Computed properties of V4TiO8 (C2/m)

V4TiO8 was derived from Al4TiO8 (C2/m; itself a constructed crystal) by replacing Al by V.

We optimised the atoms and lattice with plane-wave r2SCAN, keeping the symmetry. We then ran the hybrid HSE06 on the result. For comparison we relaxed it with PBEsol.

Computing times, on virtual CPUs of a shared AMD EPYC server
Method | k-points | One run
r2SCAN | 10×10×10 | 3.6 min on 6 CPUs
PBEsol | 10×10×10 | 1.9 min on 4 CPUs
r2SCAN (second run) | 10×10×10 | 2 min on 4 CPUs
HSE06 | 6×6×6 | 2.9 min on 8 CPUs
PBEsol+DMFT (w2dynamics) | 12×12×12 | not given
One run is the wall time to compute the 13-atom cell from scratch, at fixed geometry with those k-points, plus any analysis of its bands, orbitals and charges, which differs between methods. DMFT's k-points and times are for primitive cells, which can have fewer atoms, and one run covers its bands and all the iterations of its loop.

The density of states is a broadened average over interpolated bands, and can be 20% or more from the value at the Fermi level itself. Bulk V4TiO8 was computed with parallel spins. At its relaxed geometry under PBEsol, the lower of two antiparallel starts ends about 30 meV per magnetic atom lower, so the moment, gap and stability given are not the ground state's.

data_V4TiO8
_symmetry_space_group_name_H-M 'C2/m'
_symmetry_Int_Tables_number 12
_cell_length_a 11.116
_cell_length_b 3.013
_cell_length_c 9.763
_cell_angle_alpha 90
_cell_angle_beta 120.8
_cell_angle_gamma 90
loop_
_atom_site_label
_atom_site_fract_x
_atom_site_fract_y
_atom_site_fract_z
O1 0.1168 0 0.7131
O2 0.1199 0 0.2351
O3 0.36 0 0.5239
O4 0.405 0 0.036
V1 0.2355 0 0.6256
V2 0.4746 0 0.2618
Ti1 0 0 0

Property | r2SCAN | HSE06 | PBEsol
Band gap (eV) | 0.24 | 1.95 | 0.00
Formation energy (eV/atom) | −2.748 | n/a | −2.429
Spin moment per atom (μB) | 0.62 | 0.62 | 0.55
Volume per atom (Å³) | 10.80 | n/a | 10.44
Density of states within 0.4 eV of E_F (states/eV per atom) | n/a | n/a | 0.66

The r2SCAN gap is so narrow that the bands may be crossed or inverted. Dynamical mean-field theory (PBEsol+DMFT in w2dynamics; U = 4.6 eV and J = 0.57 eV on Ti d; U = 5.8 eV and J = 0.64 eV on V d; a static U of 8 eV on O p) describes the paramagnet at 600 K. Such results depend on U and J, and a gap is typically 0.6 eV off. The paramagnet is an insulator, whose states are 88% V and Ti d just below the gap and 90% just above. It has a gap of about 0.6 eV and unscreened d moments of up to 1.9 μB.

At 0 K, the machine-learned potential MACE-MPA-0 finds it unstable, with imaginary vibration at the zone centre (down to 122i cm⁻¹).